Relaxed structures from a DFT study of the fcc Cu(111) / Sc-terminated CrB-type ScSi(010) junction

They can include metastable forms and reference structures, such as a clean host or a free molecule. Learned potentials proposed many of the starting structures, and made any amorphous part.

The stack (Cu80Sc30Si30), relaxed in r2SCAN under constraints:
140
Lattice="8.7711 0 0 -4.2898 10.051 0 0 0 35" pbc="T T F"
Cu 3.715 1.196 6.5
Cu 8.1 1.196 6.5
Cu 1.534 2.453 6.5
Cu 5.92 2.453 6.5
Cu -0.647 3.709 6.5
Cu 3.739 3.709 6.5
Cu 1.558 4.965 6.5
Cu 5.944 4.965 6.5
Cu -0.623 6.222 6.5
Cu 3.763 6.222 6.5
Cu -2.804 7.478 6.5
Cu 1.582 7.478 6.5
Cu -0.599 8.735 6.5
Cu 3.787 8.735 6.5
Cu -2.78 9.991 6.5
Cu 1.606 9.991 6.5
Cu 0.782 1.208 8.568
Cu 5.167 1.208 8.568
Cu 2.986 2.465 8.568
Cu 7.372 2.465 8.568
Cu 0.805 3.721 8.568
Cu 5.191 3.721 8.568
Cu -1.375 4.978 8.568
Cu 3.01 4.978 8.568
Cu 0.829 6.234 8.568
Cu 5.215 6.234 8.568
Cu -1.351 7.49 8.568
Cu 3.034 7.49 8.568
Cu -3.532 8.747 8.568
Cu 0.853 8.747 8.568
Cu -1.327 10.003 8.568
Cu 3.058 10.003 8.568
Cu 2.228 1.205 10.621
Cu 6.629 1.231 10.63
Cu 0.06 2.471 10.61
Cu 4.44 2.474 10.638
Cu 2.257 3.737 10.636
Cu 6.627 3.748 10.604
Cu 0.094 4.996 10.603
Cu 4.45 4.981 10.63
Cu -2.107 6.241 10.625
Cu 2.282 6.261 10.64
Cu 0.096 7.522 10.636
Cu 4.487 7.495 10.621
Cu 2.314 8.744 10.614
Cu -4.255 10.024 10.643
Cu 0.12 10.017 10.621
Cu -2.072 8.757 10.654
Cu -0.69 3.738 12.586
Cu -0.625 6.243 12.642
Cu 1.605 9.988 12.61
Cu 3.658 1.228 12.669
Cu 8.087 1.277 12.735
Cu 1.531 2.451 12.66
Cu 5.927 2.53 12.691
Cu 3.698 3.724 12.731
Cu 1.555 5.044 12.702
Cu 5.871 5.008 12.697
Cu 3.739 6.226 12.702
Cu -2.848 7.498 12.68
Cu 1.505 7.517 12.741
Cu 3.795 8.77 12.657
Cu -0.601 8.807 12.762
Cu -2.8 9.998 12.763
Cu 5.181 1.203 14.509
Cu 0.73 3.734 14.507
Cu -1.409 4.947 14.592
Cu -1.373 7.459 14.617
Cu 3.017 7.538 14.597
Cu 3.043 10.032 14.645
Cu 0.794 1.243 14.818
Cu 5.137 3.722 14.843
Cu 2.969 0.002 14.908
Cu 2.963 2.472 14.861
Cu 2.951 4.963 14.897
Cu 5.154 6.265 14.875
Cu -3.52 8.724 14.898
Cu 0.912 8.787 15.02
Cu 0.722 6.205 15.075
Cu 7.351 2.474 15.199
Sc 8.435 0.028 17.011
Sc 4.88 1.662 16.953
Sc 1.164 3.385 16.953
Sc 6.395 5.019 16.996
Sc 2.689 6.734 16.997
Sc -0.937 8.355 17.008
Si 2.268 0.857 17.283
Si 3.784 4.191 17.265
Si 5.262 7.546 17.357
Si 0.159 5.886 17.513
Si 1.601 9.208 17.485
Si 7.407 2.52 17.577
Si 3.025 2.525 18.96
Si 4.521 5.857 19
Si -2.763 9.234 19.011
Si 6.65 0.837 19.101
Si -0.603 4.204 19.1
Si 0.88 7.551 19.112
Sc 4.069 0.022 19.639
Sc 0.479 1.681 19.644
Sc 5.568 3.362 19.643
Sc 1.979 5.026 19.642
Sc -1.707 6.725 19.643
Sc 3.465 8.367 19.641
Sc 6.661 0.846 21.846
Sc 3.024 2.523 21.807
Sc -0.613 4.198 21.846
Sc 4.519 5.87 21.816
Sc -2.76 9.225 21.818
Sc 0.879 7.548 21.851
Si 4.095 0.011 22.412
Si 0.459 1.685 22.414
Si 5.589 3.359 22.414
Si 1.954 5.034 22.413
Si -1.688 6.71 22.413
Si 3.447 8.384 22.413
Si 8.482 0.009 24.004
Si 4.844 1.684 24.004
Si 1.205 3.36 24.004
Si 6.337 5.035 24.004
Si 2.699 6.71 24.004
Si -0.94 8.385 24.004
Sc 2.277 0.847 24.577
Sc 7.41 2.522 24.577
Sc 3.771 4.197 24.577
Sc 0.133 5.872 24.577
Sc 5.265 7.547 24.577
Sc 1.626 9.223 24.577
Sc 8.482 0.009 26.775
Sc 4.844 1.684 26.775
Sc 1.205 3.36 26.775
Sc 6.337 5.035 26.775
Sc 2.699 6.71 26.775
Sc -0.94 8.385 26.775
Si 2.277 0.847 27.349
Si 7.41 2.522 27.349
Si 3.771 4.197 27.349
Si 0.133 5.872 27.349
Si 5.265 7.547 27.349
Si 1.626 9.223 27.349

The stack (Cu80Sc30Si30), relaxed in r2SCAN under constraints:
140
Lattice="8.7711 0 0 -4.2898 10.051 0 0 0 35" pbc="T T F"
Cu 3.715 1.196 6.5
Cu 8.1 1.196 6.5
Cu 1.534 2.453 6.5
Cu 5.92 2.453 6.5
Cu -0.647 3.709 6.5
Cu 3.739 3.709 6.5
Cu 1.558 4.965 6.5
Cu 5.944 4.965 6.5
Cu -0.623 6.222 6.5
Cu 3.763 6.222 6.5
Cu -2.804 7.478 6.5
Cu 1.582 7.478 6.5
Cu -0.599 8.735 6.5
Cu 3.787 8.735 6.5
Cu -2.78 9.991 6.5
Cu 1.606 9.991 6.5
Cu 0.782 1.208 8.568
Cu 5.167 1.208 8.568
Cu 2.986 2.465 8.568
Cu 7.372 2.465 8.568
Cu 0.805 3.721 8.568
Cu 5.191 3.721 8.568
Cu -1.375 4.978 8.568
Cu 3.01 4.978 8.568
Cu 0.829 6.234 8.568
Cu 5.215 6.234 8.568
Cu -1.351 7.49 8.568
Cu 3.034 7.49 8.568
Cu -3.532 8.747 8.568
Cu 0.853 8.747 8.568
Cu -1.327 10.003 8.568
Cu 3.058 10.003 8.568
Cu 2.233 1.221 10.639
Cu 6.604 1.232 10.604
Cu 0.071 2.481 10.604
Cu 4.425 2.463 10.627
Cu 2.258 3.745 10.636
Cu 6.64 3.726 10.626
Cu 0.07 5.007 10.634
Cu 4.464 4.981 10.622
Cu 2.292 6.23 10.612
Cu 0.097 7.5 10.623
Cu 4.492 7.511 10.647
Cu -2.083 8.74 10.62
Cu 2.316 8.768 10.635
Cu -4.252 10.003 10.61
Cu 0.127 10.009 10.642
Cu -2.097 6.241 10.656
Cu 8.063 1.216 12.579
Cu -0.649 3.727 12.644
Cu 1.583 7.469 12.612
Cu 5.904 0.017 12.701
Cu 3.674 1.204 12.74
Cu 1.532 2.529 12.707
Cu 5.846 2.489 12.693
Cu 3.717 3.706 12.691
Cu 1.481 4.999 12.725
Cu 5.898 4.98 12.685
Cu 3.772 6.258 12.662
Cu -0.654 8.759 12.671
Cu -2.78 9.98 12.658
Cu -0.63 6.282 12.769
Cu -2.824 7.478 12.763
Cu 3.768 8.807 12.753
Cu 0.71 1.211 14.506
Cu 0.869 8.731 14.512
Cu 7.34 2.418 14.574
Cu -1.405 4.927 14.637
Cu 2.988 5.01 14.577
Cu 3.013 7.502 14.675
Cu -3.513 8.776 14.809
Cu 5.116 1.207 14.863
Cu 2.926 2.442 14.899
Cu 5.124 3.737 14.868
Cu 5.224 6.196 14.914
Cu -1.346 7.531 14.903
Cu -1.342 9.997 14.881
Cu 0.882 6.257 14.979
Cu 0.699 3.68 15.094
Cu 3.047 10.005 15.191
Sc 1.192 0.91 16.952
Sc 6.432 2.545 16.988
Sc 2.72 4.256 16.988
Sc -0.903 5.878 17.011
Sc 4.18 7.604 17.017
Sc 0.622 9.234 16.955
Si 3.818 1.714 17.244
Si 5.295 5.07 17.346
Si -1.99 8.435 17.271
Si 0.191 3.41 17.523
Si 1.637 6.731 17.465
Si 7.436 0.043 17.573
Si 3.056 0.051 18.952
Si 4.553 3.379 18.988
Si -2.73 6.758 19.008
Si -0.573 1.727 19.097
Si 0.915 5.077 19.108
Si 2.392 8.411 19.1
Sc 5.6 0.885 19.639
Sc 2.012 2.551 19.638
Sc -1.675 4.249 19.64
Sc 3.498 5.889 19.637
Sc -0.188 7.599 19.633
Sc -3.778 9.255 19.64
Sc 3.058 0.046 21.801
Sc -0.58 1.721 21.842
Sc 4.552 3.392 21.809
Sc 0.913 5.071 21.846
Sc -2.727 6.748 21.814
Sc 2.404 8.42 21.842
Si 5.622 0.882 22.409
Si 1.987 2.557 22.408
Si -1.655 4.233 22.408
Si 3.48 5.907 22.407
Si -0.162 7.585 22.406
Si -3.798 9.259 22.409
Si 1.238 0.883 23.998
Si 6.371 2.558 23.998
Si 2.732 4.233 23.998
Si -0.907 5.908 23.998
Si 4.226 7.583 23.998
Si 0.587 9.258 23.998
Sc 7.443 0.045 24.572
Sc 3.804 1.72 24.572
Sc 0.166 3.395 24.572
Sc 5.298 5.071 24.572
Sc 1.659 6.746 24.572
Sc -1.979 8.421 24.572
Sc 1.238 0.883 26.77
Sc 6.371 2.558 26.77
Sc 2.732 4.233 26.77
Sc -0.907 5.908 26.77
Sc 4.226 7.583 26.77
Sc 0.587 9.258 26.77
Si 7.443 0.045 27.344
Si 3.804 1.72 27.344
Si 0.166 3.395 27.344
Si 5.298 5.071 27.344
Si 1.659 6.746 27.344
Si -1.979 8.421 27.344

The stack (Cu80Sc30Si30), relaxed in r2SCAN under constraints:
140
Lattice="8.7711 0 0 -4.2898 10.051 0 0 0 35" pbc="T T F"
Cu 3.715 1.196 6.5
Cu 8.1 1.196 6.5
Cu 1.534 2.453 6.5
Cu 5.92 2.453 6.5
Cu -0.647 3.709 6.5
Cu 3.739 3.709 6.5
Cu 1.558 4.965 6.5
Cu 5.944 4.965 6.5
Cu -0.623 6.222 6.5
Cu 3.763 6.222 6.5
Cu -2.804 7.478 6.5
Cu 1.582 7.478 6.5
Cu -0.599 8.735 6.5
Cu 3.787 8.735 6.5
Cu -2.78 9.991 6.5
Cu 1.606 9.991 6.5
Cu 0.782 1.208 8.568
Cu 5.167 1.208 8.568
Cu 2.986 2.465 8.568
Cu 7.372 2.465 8.568
Cu 0.805 3.721 8.568
Cu 5.191 3.721 8.568
Cu -1.375 4.978 8.568
Cu 3.01 4.978 8.568
Cu 0.829 6.234 8.568
Cu 5.215 6.234 8.568
Cu -1.351 7.49 8.568
Cu 3.034 7.49 8.568
Cu -3.532 8.747 8.568
Cu 0.853 8.747 8.568
Cu -1.327 10.003 8.568
Cu 3.058 10.003 8.568
Cu 2.225 1.204 10.622
Cu 6.632 1.23 10.624
Cu 0.059 2.476 10.613
Cu 4.437 2.473 10.634
Cu 2.255 3.736 10.634
Cu 6.626 3.75 10.607
Cu 0.093 4.992 10.602
Cu 4.453 4.982 10.637
Cu -2.108 6.242 10.625
Cu 2.281 6.261 10.646
Cu 0.1 7.521 10.639
Cu 4.486 7.491 10.619
Cu 2.312 8.74 10.614
Cu -4.257 10.023 10.644
Cu 0.118 10.02 10.617
Cu -2.073 8.756 10.654
Cu -0.704 3.743 12.603
Cu -0.626 6.234 12.633
Cu 1.601 9.99 12.598
Cu 3.653 1.231 12.674
Cu 8.096 1.285 12.73
Cu 1.528 2.446 12.664
Cu 5.922 2.519 12.677
Cu 3.692 3.724 12.718
Cu 1.553 5.038 12.699
Cu 5.879 5.01 12.718
Cu 3.736 6.226 12.718
Cu -2.853 7.499 12.676
Cu -0.596 8.815 12.748
Cu 3.792 8.757 12.651
Cu 1.508 7.52 12.771
Cu -2.807 9.998 12.769
Cu 5.179 1.191 14.51
Cu 0.727 3.725 14.504
Cu -1.36 7.467 14.579
Cu 3.036 7.547 14.642
Cu 3.043 10.032 14.592
Cu -1.401 4.955 14.651
Cu 5.131 3.703 14.794
Cu 0.786 1.224 14.869
Cu 2.946 2.476 14.869
Cu 2.954 4.956 14.896
Cu 5.163 6.269 14.885
Cu -3.508 8.725 14.91
Cu -1.316 10.047 14.905
Cu 0.731 6.21 14.982
Cu 0.916 8.787 15.103
Cu 7.326 2.46 15.192
Sc 4.726 1.575 16.952
Sc 1.004 3.301 16.954
Sc 6.22 4.925 17.009
Sc 2.523 6.648 17.009
Sc -1.099 8.272 16.992
Sc 3.969 9.989 16.998
Si 2.102 0.77 17.247
Si 3.617 4.1 17.281
Si 5.098 7.462 17.342
Si -0.012 5.798 17.476
Si 1.434 9.12 17.52
Si 7.25 2.436 17.575
Si 2.859 2.429 18.955
Si 4.355 5.774 19.006
Si -2.928 9.151 18.992
Si 6.488 0.753 19.1
Si -0.767 4.12 19.1
Si 0.71 7.455 19.111
Sc 0.316 1.595 19.641
Sc 5.403 3.277 19.641
Sc 1.813 4.933 19.637
Sc -1.874 6.64 19.637
Sc 3.3 8.281 19.641
Sc -0.387 9.982 19.638
Sc 6.495 0.759 21.843
Sc 2.858 2.433 21.803
Sc -0.779 4.11 21.843
Sc 4.353 5.783 21.814
Sc 0.712 7.459 21.848
Sc -2.926 9.138 21.811
Si 0.293 1.597 22.41
Si 5.423 3.271 22.41
Si 1.788 4.945 22.408
Si -1.855 6.623 22.408
Si 3.28 8.297 22.409
Si -0.361 9.973 22.409
Si 4.677 1.597 24
Si 1.039 3.272 24
Si 6.171 4.947 24
Si 2.532 6.622 24
Si -1.106 8.297 24
Si 4.026 9.972 24
Sc 2.111 0.759 24.573
Sc 7.244 2.434 24.573
Sc 3.605 4.109 24.573
Sc -0.034 5.784 24.573
Sc 5.099 7.46 24.573
Sc 1.46 9.135 24.573
Sc 4.677 1.597 26.771
Sc 1.039 3.272 26.771
Sc 6.171 4.947 26.771
Sc 2.532 6.622 26.771
Sc -1.106 8.297 26.771
Sc 4.026 9.972 26.771
Si 2.111 0.759 27.345
Si 7.244 2.434 27.345
Si 3.605 4.109 27.345
Si -0.034 5.784 27.345
Si 5.099 7.46 27.345
Si 1.46 9.135 27.345

The stack (Cu79Sc30Si30), relaxed in r2SCAN under constraints:
139
Lattice="8.7711 0 0 -4.2898 10.051 0 0 0 35" pbc="T T F"
Cu 3.715 1.196 6.5
Cu 8.1 1.196 6.5
Cu 1.534 2.453 6.5
Cu 5.92 2.453 6.5
Cu -0.647 3.709 6.5
Cu 3.739 3.709 6.5
Cu 1.558 4.965 6.5
Cu 5.944 4.965 6.5
Cu -0.623 6.222 6.5
Cu 3.763 6.222 6.5
Cu -2.804 7.478 6.5
Cu 1.582 7.478 6.5
Cu -0.599 8.735 6.5
Cu 3.787 8.735 6.5
Cu -2.78 9.991 6.5
Cu 1.606 9.991 6.5
Cu 0.782 1.208 8.568
Cu 5.167 1.208 8.568
Cu 2.986 2.465 8.568
Cu 7.372 2.465 8.568
Cu 0.805 3.721 8.568
Cu 5.191 3.721 8.568
Cu -1.375 4.978 8.568
Cu 3.01 4.978 8.568
Cu 0.829 6.234 8.568
Cu 5.215 6.234 8.568
Cu -1.351 7.49 8.568
Cu 3.034 7.49 8.568
Cu -3.532 8.747 8.568
Cu 0.853 8.747 8.568
Cu -1.327 10.003 8.568
Cu 3.058 10.003 8.568
Cu 2.241 1.224 10.616
Cu 6.598 1.211 10.649
Cu 0.057 2.462 10.6
Cu 4.424 2.485 10.629
Cu 6.641 3.707 10.602
Cu 2.261 3.752 10.634
Cu 0.076 5.007 10.618
Cu 4.445 4.997 10.608
Cu -2.089 6.245 10.613
Cu 2.268 6.256 10.632
Cu 0.108 7.518 10.642
Cu 4.497 7.51 10.626
Cu -2.055 8.765 10.631
Cu -4.246 10.001 10.618
Cu 2.305 8.772 10.667
Cu 0.147 10.003 10.663
Cu 8.062 1.188 12.633
Cu 1.517 2.52 12.649
Cu -0.639 3.732 12.599
Cu 5.909 4.967 12.587
Cu 3.712 6.289 12.647
Cu 3.71 1.206 12.667
Cu 5.832 2.481 12.707
Cu 3.725 3.777 12.732
Cu 1.501 5.006 12.733
Cu -0.629 6.306 12.706
Cu -2.784 7.523 12.666
Cu 1.552 7.527 12.733
Cu 3.758 8.781 12.714
Cu -2.767 10.025 12.67
Cu -0.585 8.755 12.785
Cu 1.587 10 12.898
Cu 7.362 2.519 14.537
Cu -1.402 4.983 14.533
Cu 0.747 1.285 14.598
Cu 5.21 6.228 14.562
Cu 2.971 2.463 14.664
Cu 2.97 5.106 14.722
Cu -3.535 8.785 14.703
Cu 0.817 6.312 14.828
Cu 2.968 7.592 14.763
Cu -1.289 10.009 14.758
Cu 5.108 1.25 14.88
Cu 7.385 0.022 15.002
Cu 0.777 3.721 15.002
Cu 5.187 3.808 15.017
Cu -1.42 7.5 14.999
Sc 0.856 8.774 16.506
Sc 1.493 0.4 16.909
Sc 6.671 2.081 16.928
Sc 3.01 3.731 16.942
Sc -0.653 5.402 16.921
Sc 4.536 7.08 16.893
Si 1.938 6.27 17.139
Si 4.089 1.21 17.204
Si 3.412 9.601 17.338
Si 0.457 2.926 17.372
Si 5.56 4.553 17.379
Si -1.681 7.929 17.35
Si 2.648 7.914 18.857
Si -0.922 9.608 18.879
Si -0.314 1.219 18.958
Si 4.834 2.874 18.967
Si 1.19 4.61 18.951
Si -2.439 6.26 18.958
Sc 5.898 0.362 19.51
Sc 2.263 2.068 19.523
Sc 3.754 5.414 19.52
Sc 0.125 7.112 19.508
Sc -3.525 8.764 19.51
Sc -1.372 3.741 19.552
Sc -0.306 1.225 21.715
Sc 4.826 2.897 21.719
Sc 1.189 4.584 21.714
Sc -2.45 6.256 21.715
Sc 2.678 7.93 21.681
Sc -0.952 9.601 21.687
Si 5.9 0.387 22.286
Si 2.261 2.064 22.289
Si -1.378 3.741 22.298
Si 3.754 5.418 22.288
Si 0.116 7.094 22.285
Si -3.523 8.766 22.283
Si 1.514 0.39 23.878
Si 6.646 2.066 23.878
Si 3.008 3.741 23.878
Si -0.631 5.416 23.878
Si 4.501 7.091 23.878
Si 0.863 8.766 23.878
Sc 4.08 1.228 24.451
Sc 0.441 2.903 24.451
Sc 5.574 4.578 24.451
Sc 1.935 6.253 24.451
Sc -1.703 7.929 24.451
Sc 3.429 9.604 24.451
Sc 1.514 0.39 26.649
Sc 6.646 2.066 26.649
Sc 3.008 3.741 26.649
Sc -0.631 5.416 26.649
Sc 4.501 7.091 26.649
Sc 0.863 8.766 26.649
Si 4.08 1.228 27.223
Si 0.441 2.903 27.223
Si 5.574 4.578 27.223
Si 1.935 6.253 27.223
Si -1.703 7.929 27.223
Si 3.429 9.604 27.223

The stack (Cu78Sc30Si30), relaxed in r2SCAN under constraints:
138
Lattice="8.7711 0 0 -4.2898 10.051 0 0 0 35" pbc="T T F"
Cu 3.715 1.196 6.5
Cu 8.1 1.196 6.5
Cu 1.534 2.453 6.5
Cu 5.92 2.453 6.5
Cu -0.647 3.709 6.5
Cu 3.739 3.709 6.5
Cu 1.558 4.965 6.5
Cu 5.944 4.965 6.5
Cu -0.623 6.222 6.5
Cu 3.763 6.222 6.5
Cu -2.804 7.478 6.5
Cu 1.582 7.478 6.5
Cu -0.599 8.735 6.5
Cu 3.787 8.735 6.5
Cu -2.78 9.991 6.5
Cu 1.606 9.991 6.5
Cu 0.782 1.208 8.568
Cu 5.167 1.208 8.568
Cu 2.986 2.465 8.568
Cu 7.372 2.465 8.568
Cu 0.805 3.721 8.568
Cu 5.191 3.721 8.568
Cu -1.375 4.978 8.568
Cu 3.01 4.978 8.568
Cu 0.829 6.234 8.568
Cu 5.215 6.234 8.568
Cu -1.351 7.49 8.568
Cu 3.034 7.49 8.568
Cu -3.532 8.747 8.568
Cu 0.853 8.747 8.568
Cu -1.327 10.003 8.568
Cu 3.058 10.003 8.568
Cu 6.641 1.219 10.628
Cu 0.054 2.483 10.648
Cu 2.259 3.723 10.623
Cu 6.658 3.711 10.621
Cu 0.059 4.983 10.647
Cu 4.451 4.975 10.603
Cu 2.257 6.242 10.6
Cu -2.119 6.259 10.604
Cu 0.086 7.498 10.623
Cu 4.487 7.501 10.616
Cu -2.09 8.775 10.62
Cu 2.313 8.775 10.609
Cu -4.248 10.025 10.645
Cu 2.258 1.215 10.654
Cu 4.44 2.468 10.661
Cu 0.133 10.024 10.65
Cu 5.935 4.964 12.584
Cu 3.691 6.248 12.614
Cu 1.569 7.556 12.618
Cu 5.898 0.011 12.7
Cu 8.101 1.243 12.742
Cu 5.931 2.437 12.703
Cu 1.511 2.474 12.684
Cu 3.703 3.745 12.71
Cu 1.521 4.975 12.669
Cu -0.717 6.25 12.696
Cu -2.821 7.555 12.685
Cu -0.663 8.77 12.661
Cu 3.776 8.764 12.684
Cu 3.711 1.198 12.836
Cu -0.7 3.722 12.804
Cu -2.776 10.048 12.751
Cu 5.193 6.199 14.502
Cu 0.803 6.365 14.537
Cu 5.272 3.716 14.602
Cu 0.749 8.863 14.596
Cu 3.079 10.026 14.741
Cu 0.772 1.26 14.784
Cu 2.925 2.536 14.76
Cu 0.778 3.75 14.775
Cu 2.945 5.08 14.825
Cu 3.048 7.486 14.787
Cu -3.543 8.808 14.775
Cu -1.438 4.994 14.901
Cu -1.337 7.587 14.883
Cu 5.168 1.263 14.967
Sc 2.705 0.279 16.465
Sc 7.603 2.199 16.474
Sc 0.446 5.424 16.849
Sc 5.566 7.095 16.837
Sc 4.118 3.748 16.856
Sc 1.902 8.775 16.85
Si 1.527 2.851 16.964
Si 4.488 9.672 16.967
Si 3.005 6.259 17.171
Si -0.641 7.91 17.249
Si 5.155 1.236 17.32
Si 6.656 4.615 17.262
Si 0.767 1.234 18.629
Si 2.258 4.552 18.808
Si 3.758 7.97 18.8
Si 0.101 9.605 18.843
Si 5.911 2.913 18.851
Si -1.38 6.264 18.894
Sc 7.003 0.419 19.379
Sc 3.3 2.049 19.378
Sc -0.289 3.715 19.387
Sc 4.807 5.442 19.427
Sc 1.206 7.078 19.425
Sc -2.47 8.806 19.386
Sc 0.764 1.231 21.532
Sc 5.901 2.904 21.597
Sc 2.257 4.574 21.586
Sc -1.381 6.256 21.617
Sc 3.752 7.938 21.584
Sc 0.108 9.609 21.595
Si 6.97 0.394 22.165
Si 3.328 2.066 22.164
Si -0.305 3.739 22.168
Si 4.824 5.418 22.18
Si 1.185 7.094 22.179
Si -2.457 8.773 22.168
Si 2.582 0.393 23.761
Si 7.714 2.068 23.761
Si 4.075 3.743 23.761
Si 0.437 5.418 23.761
Si 5.569 7.093 23.761
Si 1.93 8.769 23.761
Sc 5.148 1.23 24.335
Sc 1.509 2.906 24.335
Sc 6.642 4.581 24.335
Sc 3.003 6.256 24.335
Sc -0.636 7.931 24.335
Sc 4.497 9.606 24.335
Sc 2.582 0.393 26.533
Sc 7.714 2.068 26.533
Sc 4.075 3.743 26.533
Sc 0.437 5.418 26.533
Sc 5.569 7.093 26.533
Sc 1.93 8.769 26.533
Si 5.148 1.23 27.107
Si 1.509 2.906 27.107
Si 6.642 4.581 27.107
Si 3.003 6.256 27.107
Si -0.636 7.931 27.107
Si 4.497 9.606 27.107

The stack (Cu81Sc30Si30), relaxed in r2SCAN under constraints:
141
Lattice="8.7711 0 0 -4.2898 10.051 0 0 0 35" pbc="T T F"
Cu 3.715 1.196 6.5
Cu 8.1 1.196 6.5
Cu 1.534 2.453 6.5
Cu 5.92 2.453 6.5
Cu -0.647 3.709 6.5
Cu 3.739 3.709 6.5
Cu 1.558 4.965 6.5
Cu 5.944 4.965 6.5
Cu -0.623 6.222 6.5
Cu 3.763 6.222 6.5
Cu -2.804 7.478 6.5
Cu 1.582 7.478 6.5
Cu -0.599 8.735 6.5
Cu 3.787 8.735 6.5
Cu -2.78 9.991 6.5
Cu 1.606 9.991 6.5
Cu 0.782 1.208 8.568
Cu 5.167 1.208 8.568
Cu 2.986 2.465 8.568
Cu 7.372 2.465 8.568
Cu 0.805 3.721 8.568
Cu 5.191 3.721 8.568
Cu -1.375 4.978 8.568
Cu 3.01 4.978 8.568
Cu 0.829 6.234 8.568
Cu 5.215 6.234 8.568
Cu -1.351 7.49 8.568
Cu 3.034 7.49 8.568
Cu -3.532 8.747 8.568
Cu 0.853 8.747 8.568
Cu -1.327 10.003 8.568
Cu 3.058 10.003 8.568
Cu 2.201 1.219 10.63
Cu 6.638 1.223 10.589
Cu 0.058 2.499 10.631
Cu 4.416 2.499 10.585
Cu 2.261 3.735 10.633
Cu 6.66 3.774 10.606
Cu 0.1 4.982 10.633
Cu -2.132 6.262 10.626
Cu 0.11 7.498 10.592
Cu 4.464 7.501 10.631
Cu -2.101 8.768 10.627
Cu -4.25 9.998 10.623
Cu 0.11 10.017 10.615
Cu 4.459 5.003 10.667
Cu 2.289 6.249 10.657
Cu 2.296 8.757 10.66
Cu 5.871 2.533 12.521
Cu 8.176 1.213 12.608
Cu 3.653 1.268 12.617
Cu -0.667 6.24 12.581
Cu -0.665 8.677 12.621
Cu 5.848 0.061 12.669
Cu 1.543 2.512 12.739
Cu 3.717 3.788 12.736
Cu 1.577 4.988 12.72
Cu -2.889 7.548 12.694
Cu 1.502 7.47 12.743
Cu 3.761 8.789 12.718
Cu -0.714 3.725 12.772
Cu 5.894 4.983 12.767
Cu 3.729 6.284 12.809
Cu -2.767 10.048 12.825
Cu 6.959 1.816 14.483
Cu -0.182 9.914 14.514
Cu 4.563 2.429 14.591
Cu 0.137 5.21 14.609
Cu -2.038 6.349 14.583
Cu 2.2 8.806 14.593
Cu 8.695 0.051 14.899
Cu 0.295 2.775 14.855
Cu 2.46 3.83 14.929
Cu 4.418 7.576 14.935
Cu -2.259 8.767 14.927
Cu 2.228 1.336 15.031
Cu 4.581 5.065 15.003
Cu 2.309 6.313 14.988
Cu 0.048 7.583 15.417
Cu 6.872 4.025 15.456
Cu 5.725 0.603 15.91
Sc -0.642 1.559 17.124
Sc 4.633 3.125 17.111
Sc 0.866 4.883 17.085
Sc -2.622 6.535 17.079
Sc 2.411 8.272 17.127
Sc -1.076 9.875 17.14
Si 3.511 5.701 17.364
Si -3.738 9.07 17.424
Si 2.006 2.346 17.466
Si -1.649 4.03 17.799
Si -0.097 7.395 17.79
Si 5.669 0.683 18.067
Si 1.277 0.678 19.14
Si 2.778 4.041 19.107
Si 4.264 7.379 19.101
Si -0.87 5.713 19.3
Si 6.425 2.409 19.416
Si 0.615 9.005 19.419
Sc 0.259 3.191 19.83
Sc 5.292 4.913 19.834
Sc 1.744 6.504 19.83
Sc -1.992 8.227 19.835
Sc 3.789 1.547 19.878
Sc 3.25 9.868 19.882
Sc 1.278 0.682 22.012
Sc 2.773 4.033 22
Sc -0.867 5.707 22.047
Sc 4.265 7.381 22.001
Sc 6.413 2.365 22.093
Sc 0.625 9.051 22.095
Si 3.842 1.521 22.63
Si 0.212 3.197 22.617
Si 5.335 4.875 22.618
Si 1.703 6.54 22.617
Si -1.946 8.219 22.618
Si 3.196 9.894 22.631
Si -0.541 1.52 24.215
Si 4.592 3.195 24.215
Si 0.953 4.87 24.215
Si -2.686 6.545 24.215
Si 2.447 8.22 24.215
Si -1.192 9.895 24.215
Sc 5.664 0.682 24.788
Sc 2.026 2.357 24.788
Sc -1.613 4.032 24.788
Sc 3.519 5.708 24.788
Sc -0.119 7.383 24.788
Sc -3.758 9.058 24.788
Sc -0.541 1.52 26.986
Sc 4.592 3.195 26.986
Sc 0.953 4.87 26.986
Sc -2.686 6.545 26.986
Sc 2.447 8.22 26.986
Sc -1.192 9.895 26.986
Si 5.664 0.682 27.56
Si 2.026 2.357 27.56
Si -1.613 4.032 27.56
Si 3.519 5.708 27.56
Si -0.119 7.383 27.56
Si -3.758 9.058 27.56
